Relaxed structures from a DFT study of CHNC adsorbed on Mo(111)

They can include metastable forms and reference structures, such as a clean host or a free molecule. Learned potentials proposed many of the starting structures, and made any amorphous part.

A slab (C2HMo84N), relaxed in rev-vdW-DF2 with the first 42 atoms held:
88
Lattice="11.7814 0 0 -5.8907 10.203 0 0 0 25" pbc="T T F"
Mo 9.257 0.486 6
Mo 1.683 1.943 6
Mo 5.891 3.401 6
Mo -1.683 4.859 6
Mo 2.525 6.316 6
Mo 6.732 7.774 6
Mo -0.841 9.231 6
Mo 6.732 0.972 6.909
Mo -0.841 2.429 6.909
Mo 3.366 3.887 6.909
Mo 7.574 5.344 6.909
Mo 0 6.802 6.909
Mo 4.208 8.26 6.909
Mo -3.366 9.717 6.909
Mo 0 0 7.818
Mo 4.208 1.458 7.818
Mo 8.415 2.915 7.818
Mo 0.842 4.373 7.818
Mo 5.049 5.83 7.818
Mo -2.525 7.288 7.818
Mo 1.683 8.745 7.818
Mo 9.257 0.486 8.727
Mo 1.683 1.943 8.727
Mo 5.891 3.401 8.727
Mo -1.683 4.859 8.727
Mo 2.525 6.316 8.727
Mo 6.732 7.774 8.727
Mo -0.841 9.231 8.727
Mo 6.732 0.972 9.636
Mo -0.841 2.429 9.636
Mo 3.366 3.887 9.636
Mo 7.574 5.344 9.636
Mo 0 6.802 9.636
Mo 4.208 8.26 9.636
Mo -3.366 9.717 9.636
Mo 0 0 10.545
Mo 4.208 1.458 10.545
Mo 8.415 2.915 10.545
Mo 0.842 4.373 10.545
Mo 5.049 5.83 10.545
Mo -2.525 7.288 10.545
Mo 1.683 8.745 10.545
Mo 9.256 0.487 11.469
Mo 1.678 1.944 11.465
Mo 5.887 3.405 11.451
Mo -1.689 4.856 11.467
Mo 2.529 6.313 11.464
Mo 6.735 7.771 11.469
Mo -0.837 9.234 11.461
Mo 6.734 0.968 12.361
Mo -0.849 2.423 12.413
Mo 3.361 3.877 12.392
Mo 7.586 5.339 12.383
Mo 0 6.793 12.394
Mo 4.205 8.257 12.401
Mo -3.372 9.716 12.405
Mo -0.004 0.007 13.305
Mo 4.214 1.446 13.297
Mo 8.4 2.91 13.314
Mo 0.832 4.363 13.296
Mo 5.06 5.822 13.3
Mo -2.523 7.296 13.289
Mo 1.679 8.742 13.289
Mo 5.895 3.397 14.187
Mo 9.259 0.496 14.269
Mo 1.672 1.932 14.269
Mo -1.685 4.825 14.266
Mo 2.519 6.313 14.272
Mo 6.702 7.787 14.274
Mo -0.861 9.226 14.254
Mo 6.724 0.916 15.046
Mo 3.337 3.855 15.016
Mo 7.666 5.425 15.049
Mo -0.009 6.792 15.012
Mo 4.185 8.265 15.029
Mo -3.373 9.731 15.036
Mo -0.876 2.414 15.058
Mo 0.833 4.37 15.748
Mo -0.002 0.006 15.758
Mo 4.293 1.497 15.794
Mo 5.068 5.748 15.755
Mo -2.496 7.318 15.759
Mo 1.702 8.683 15.756
Mo 8.169 2.873 15.898
C 6.446 4.166 16.301
C 6.234 1.902 17.034
N 6.569 3.243 17.29
H 6.378 1.297 17.944

A slab (C2HMo84N), relaxed in rev-vdW-DF2 with the first 42 atoms held:
88
Lattice="11.7814 0 0 -5.8907 10.203 0 0 0 25" pbc="T T F"
Mo 9.257 0.486 6
Mo 1.683 1.943 6
Mo 5.891 3.401 6
Mo -1.683 4.859 6
Mo 2.525 6.316 6
Mo 6.732 7.774 6
Mo -0.841 9.231 6
Mo 6.732 0.972 6.909
Mo -0.841 2.429 6.909
Mo 3.366 3.887 6.909
Mo 7.574 5.344 6.909
Mo 0 6.802 6.909
Mo 4.208 8.26 6.909
Mo -3.366 9.717 6.909
Mo 0 0 7.818
Mo 4.208 1.458 7.818
Mo 8.415 2.915 7.818
Mo 0.842 4.373 7.818
Mo 5.049 5.83 7.818
Mo -2.525 7.288 7.818
Mo 1.683 8.745 7.818
Mo 9.257 0.486 8.727
Mo 1.683 1.943 8.727
Mo 5.891 3.401 8.727
Mo -1.683 4.859 8.727
Mo 2.525 6.316 8.727
Mo 6.732 7.774 8.727
Mo -0.841 9.231 8.727
Mo 6.732 0.972 9.636
Mo -0.841 2.429 9.636
Mo 3.366 3.887 9.636
Mo 7.574 5.344 9.636
Mo 0 6.802 9.636
Mo 4.208 8.26 9.636
Mo -3.366 9.717 9.636
Mo 0 0 10.545
Mo 4.208 1.458 10.545
Mo 8.415 2.915 10.545
Mo 0.842 4.373 10.545
Mo 5.049 5.83 10.545
Mo -2.525 7.288 10.545
Mo 1.683 8.745 10.545
Mo 9.256 0.481 11.466
Mo 1.682 1.947 11.474
Mo 5.887 3.397 11.451
Mo -1.689 4.862 11.458
Mo 2.53 6.313 11.47
Mo 6.732 7.771 11.469
Mo -0.841 9.238 11.465
Mo 6.738 0.969 12.394
Mo -0.841 2.421 12.406
Mo 3.358 3.893 12.383
Mo 7.573 5.343 12.363
Mo 0.004 6.803 12.392
Mo 4.211 8.251 12.412
Mo -3.37 9.712 12.4
Mo 4.203 1.473 13.302
Mo 8.414 2.925 13.295
Mo 0.823 4.373 13.29
Mo 5.053 5.816 13.313
Mo -2.528 7.288 13.289
Mo 1.689 8.745 13.298
Mo 5.877 10.196 13.305
Mo 5.883 3.405 14.193
Mo -1.677 4.853 14.25
Mo 9.264 0.489 14.269
Mo 1.671 1.916 14.278
Mo 2.549 6.334 14.268
Mo 6.714 7.77 14.265
Mo -0.847 9.232 14.271
Mo 6.765 0.963 15.021
Mo -0.862 2.415 15.038
Mo 3.232 3.926 15.05
Mo 7.617 5.366 15.044
Mo 0.001 6.801 15.011
Mo -3.372 9.701 15.027
Mo 4.222 8.238 15.055
Mo 1.671 8.745 15.749
Mo 4.247 1.515 15.757
Mo 8.322 2.98 15.793
Mo 0.783 4.387 15.763
Mo -2.493 7.34 15.757
Mo 5.874 10.192 15.76
Mo 5.201 5.642 15.898
C 4.942 3.5 16.29
C 7.002 4.451 17.037
N 5.67 4.072 17.288
H 7.448 4.887 17.946
